Relaxed point defects in CaGdO2 (R-3m)

Each is one defect in a periodic cell, named by the atoms that it adds and removes. Nearby atoms may have rearranged, and its site needn't be the most stable one. Unless it was free, the lattice is the bulk crystal's, which may come from another functional.

One interstitial O atom (Ca16Gd16O33, net moment 0.2 μB), relaxed in r2SCAN with the lattice free:
65
Lattice="6.8084 3.9674 5.6985 13.6169 0 0 6.8084 11.8636 0.0268" pbc="T T T"
Ca 1.742 2.952 0.014
Ca 11.877 2.952 0.014
Ca 3.432 5.908 0.019
Ca 10.187 5.908 0.019
Ca 11.925 8.932 0.029
Ca 15.312 8.932 0.029
Ca 13.618 5.933 0.079
O 6.81 9.877 1.16
O 13.618 3.95 1.333
O 11.914 6.9 1.324
O 15.322 6.9 1.324
O 5.087 0.972 1.382
O 8.532 0.972 1.382
O 3.428 3.939 1.413
O 10.191 3.939 1.413
O 6.81 3.98 1.404
O 13.618 9.907 1.408
O 8.503 6.94 1.473
O 18.733 6.94 1.473
O 10.196 9.889 1.458
O 17.04 9.889 1.458
O 8.506 12.825 1.465
O 18.731 12.825 1.465
Gd 3.437 2.01 2.85
Gd 10.183 2.01 2.85
Gd 13.618 2.071 2.846
Gd 11.936 4.96 2.849
Gd 15.3 4.96 2.849
Gd 8.531 4.917 2.858
Gd 18.705 4.917 2.858
Gd 10.333 7.872 2.865
Gd 13.618 7.894 2.856
Gd 16.903 7.872 2.865
Gd 20.427 7.923 2.864
Gd 8.526 10.879 2.868
Gd 11.975 10.884 2.872
Gd 15.261 10.884 2.872
Gd 18.711 10.879 2.868
Gd 13.618 13.841 2.871
O 20.427 9.895 3.645
O 8.526 3.004 4.304
O 11.888 2.998 4.299
O 15.349 2.998 4.299
O 18.71 3.004 4.304
O 10.214 5.914 4.31
O 13.618 5.932 4.34
O 17.022 5.914 4.31
O 20.427 5.979 4.268
O 8.849 8.71 4.316
O 18.387 8.71 4.316
O 11.946 8.943 4.34
O 15.29 8.943 4.34
O 13.618 11.864 4.344
O 17.048 11.865 4.282
O 23.805 11.865 4.282
O 20.427 12.252 4.331
Ca 6.81 3.96 5.665
Ca 10.22 3.968 5.689
Ca 13.618 3.981 5.693
Ca 17.016 3.968 5.689
Ca 11.936 6.925 5.699
Ca 15.3 6.925 5.699
Ca 13.618 9.898 5.705
Ca 11.917 12.868 5.677
Ca 15.32 12.868 5.677
